Relaxed structures from a DFT study of a single Cu adatom on Ta(110) with Ni in a quarter of its top layer

They can include metastable forms and reference structures, such as a clean host or a free molecule. Learned potentials proposed many of the starting structures, and made any amorphous part.

A clean slab (Ni4Ta60, net moment 1.5 μB), relaxed in r2SCAN+rVV10 with the first 32 atoms held:
64
Lattice="11.4114 0 0 -3.8038 10.7588 0 0 0 22.5" pbc="T T F"
Ta 0 0 2
Ta 2.853 0 2
Ta 5.706 0 2
Ta 8.559 0 2
Ta -0.951 2.69 2
Ta 1.902 2.69 2
Ta 4.755 2.69 2
Ta 7.608 2.69 2
Ta -1.902 5.38 2
Ta 0.951 5.379 2
Ta 3.804 5.38 2
Ta 6.657 5.379 2
Ta -2.853 8.069 2
Ta 0 8.069 2
Ta 2.853 8.069 2
Ta 5.706 8.069 2
Ta 0.951 1.345 4.329
Ta 3.804 1.345 4.329
Ta 6.657 1.345 4.329
Ta 9.51 1.345 4.329
Ta 0 4.035 4.329
Ta 2.853 4.035 4.329
Ta 5.706 4.035 4.329
Ta 8.559 4.035 4.329
Ta -0.951 6.724 4.329
Ta 1.902 6.724 4.329
Ta 4.755 6.724 4.329
Ta 7.608 6.724 4.329
Ta -1.902 9.414 4.329
Ta 0.951 9.414 4.329
Ta 3.804 9.414 4.329
Ta 6.657 9.414 4.329
Ta 4.731 2.706 6.631
Ta 10.437 2.706 6.631
Ta 0.974 5.363 6.631
Ta 6.68 5.363 6.631
Ta 2.83 8.086 6.631
Ta 8.535 8.086 6.631
Ta -0.928 10.742 6.631
Ta 4.778 10.742 6.631
Ta 0.002 0.002 6.663
Ta 5.707 0.002 6.663
Ta 1.9 2.688 6.663
Ta 7.606 2.688 6.663
Ta -1.9 5.382 6.663
Ta 3.805 5.382 6.663
Ta -0.002 8.067 6.663
Ta 5.704 8.067 6.663
Ni 0.951 1.345 8.587
Ni 6.657 1.345 8.587
Ni -0.951 6.724 8.587
Ni 4.755 6.724 8.587
Ta 3.804 1.345 8.819
Ta 9.51 1.345 8.819
Ta 0 4.035 8.819
Ta 2.853 4.035 8.841
Ta 5.706 4.035 8.819
Ta 8.559 4.035 8.841
Ta 1.902 6.724 8.819
Ta 7.608 6.724 8.819
Ta -1.902 9.414 8.819
Ta 0.951 9.414 8.841
Ta 3.804 9.414 8.819
Ta 6.657 9.414 8.841

A clean slab (Ni4Ta60), relaxed in PBEsol with the first 32 atoms held:
64
Lattice="11.3674 0 0 -3.7891 10.7173 0 0 0 22.4132" pbc="T T F"
Ta 0 0 1.992
Ta 2.842 0 1.992
Ta 5.684 0 1.992
Ta 8.526 0 1.992
Ta -0.947 2.679 1.992
Ta 1.895 2.679 1.992
Ta 4.736 2.679 1.992
Ta 7.578 2.679 1.992
Ta -1.895 5.359 1.992
Ta 0.947 5.359 1.992
Ta 3.789 5.359 1.992
Ta 6.631 5.359 1.992
Ta -2.842 8.038 1.992
Ta 0 8.038 1.992
Ta 2.842 8.038 1.992
Ta 5.684 8.038 1.992
Ta 0.947 1.34 4.313
Ta 3.789 1.34 4.313
Ta 6.631 1.34 4.313
Ta 9.473 1.34 4.313
Ta 0 4.019 4.313
Ta 2.842 4.019 4.313
Ta 5.684 4.019 4.313
Ta 8.525 4.019 4.313
Ta -0.947 6.698 4.313
Ta 1.895 6.698 4.313
Ta 4.736 6.698 4.313
Ta 7.578 6.698 4.313
Ta -1.895 9.378 4.313
Ta 0.947 9.378 4.313
Ta 3.789 9.378 4.313
Ta 6.631 9.378 4.313
Ta 0 -0.001 6.635
Ta 5.683 -0.001 6.635
Ta 1.895 2.68 6.635
Ta 4.716 2.694 6.607
Ta 7.579 2.68 6.635
Ta 10.4 2.694 6.607
Ta 0.968 5.344 6.607
Ta 6.652 5.344 6.607
Ta -1.895 5.358 6.635
Ta 3.789 5.358 6.635
Ta 0 8.039 6.635
Ta 5.684 8.039 6.635
Ta 2.821 8.053 6.607
Ta 8.505 8.053 6.607
Ta -0.927 10.703 6.607
Ta 4.757 10.703 6.607
Ni 0.947 1.34 8.563
Ni 6.631 1.34 8.563
Ni -0.947 6.698 8.563
Ni 4.736 6.698 8.563
Ta 3.789 1.34 8.781
Ta 9.473 1.34 8.781
Ta 0 4.019 8.781
Ta 2.842 4.019 8.804
Ta 5.684 4.019 8.781
Ta 8.525 4.019 8.804
Ta 1.895 6.698 8.781
Ta 7.578 6.698 8.781
Ta -1.895 9.378 8.781
Ta 0.947 9.378 8.804
Ta 3.789 9.378 8.781
Ta 6.631 9.378 8.804

A clean slab (Ni4Ta60), relaxed in RPBE with the first 32 atoms held:
64
Lattice="11.5673 0 0 -3.8558 10.9058 0 0 0 22.8073" pbc="T T F"
Ta 0 0 2.027
Ta 2.892 0 2.027
Ta 5.784 0 2.027
Ta 8.675 0 2.027
Ta -0.964 2.727 2.027
Ta 1.928 2.727 2.027
Ta 4.82 2.727 2.027
Ta 7.712 2.727 2.027
Ta -1.928 5.453 2.027
Ta 0.964 5.453 2.027
Ta 3.856 5.453 2.027
Ta 6.748 5.453 2.027
Ta -2.892 8.179 2.027
Ta 0 8.179 2.027
Ta 2.892 8.179 2.027
Ta 5.784 8.179 2.027
Ta 0.964 1.363 4.388
Ta 3.856 1.363 4.388
Ta 6.748 1.363 4.388
Ta 9.639 1.363 4.388
Ta 0 4.09 4.388
Ta 2.892 4.09 4.388
Ta 5.784 4.09 4.388
Ta 8.675 4.09 4.388
Ta -0.964 6.816 4.388
Ta 1.928 6.816 4.388
Ta 4.82 6.816 4.388
Ta 7.712 6.816 4.388
Ta -1.928 9.543 4.388
Ta 0.964 9.543 4.388
Ta 3.856 9.543 4.388
Ta 6.748 9.543 4.388
Ta 4.796 2.743 6.723
Ta 10.58 2.743 6.723
Ta 0.988 5.436 6.723
Ta 6.771 5.436 6.723
Ta 2.868 8.196 6.723
Ta 8.652 8.196 6.723
Ta -0.94 10.889 6.723
Ta 4.843 10.889 6.723
Ta 0 0 6.753
Ta 5.783 0 6.753
Ta 1.928 2.727 6.753
Ta 7.712 2.727 6.753
Ta -1.928 5.453 6.753
Ta 3.855 5.453 6.753
Ta 0 8.18 6.753
Ta 5.784 8.18 6.753
Ni 0.964 1.363 8.724
Ni 6.748 1.363 8.724
Ni -0.964 6.816 8.724
Ni 4.82 6.816 8.724
Ta 3.856 1.363 8.928
Ta 9.639 1.363 8.928
Ta 0 4.09 8.928
Ta 5.784 4.09 8.928
Ta 1.928 6.816 8.928
Ta 7.712 6.816 8.928
Ta -1.928 9.543 8.928
Ta 3.856 9.543 8.928
Ta 2.892 4.09 8.956
Ta 8.675 4.09 8.956
Ta 0.964 9.543 8.956
Ta 6.748 9.543 8.956
